Relaxed crystal structures

ZnRhO3 (R-3), relaxed in r2SCAN:
{"group": "R-3", "cell": {"a": 5.135, "c": 13.844}, "sites": [["Zn", "6c", 0, 0, 0.3667], ["Rh", "6c", 0, 0, 0.1598], ["O", "18f", 0.3153, 0.0155, 0.247]]}

AgRhO3 (R-3), relaxed in r2SCAN:
{"group": "R-3", "cell": {"a": 5.239, "c": 15.424}, "sites": [["Ag", "6c", 0, 0, 0.3659], ["Rh", "6c", 0, 0, 0.1631], ["O", "18f", 0.3244, 0.042, 0.2372]]}

AgPtO3 (R-3), relaxed in r2SCAN:
{"group": "R-3", "cell": {"a": 5.296, "c": 15.608}, "sites": [["Ag", "6c", 0, 0, 0.3636], ["Pt", "6c", 0, 0, 0.1635], ["O", "18f", 0.3241, 0.0368, 0.2372]]}

AgPtO3 (Cmmm), relaxed in r2SCAN:
{"group": "Cmmm", "cell": {"a": 7.273, "b": 10.632, "c": 3.118}, "sites": [["Ag", "2a", 0, 0, 0], ["Ag", "2b", 0.5, 0, 0], ["Pt", "4f", 0.25, 0.25, 0.5], ["O", "4j", 0, 0.1691, 0.5], ["O", "8p", 0.2102, 0.3665, 0]]}

NaRhO3 (R-3), relaxed in r2SCAN:
{"group": "R-3", "cell": {"a": 5.203, "c": 15.581}, "sites": [["Na", "6c", 0, 0, 0.3569], ["Rh", "6c", 0, 0, 0.164], ["O", "18f", 0.3266, 0.0402, 0.2353]]}
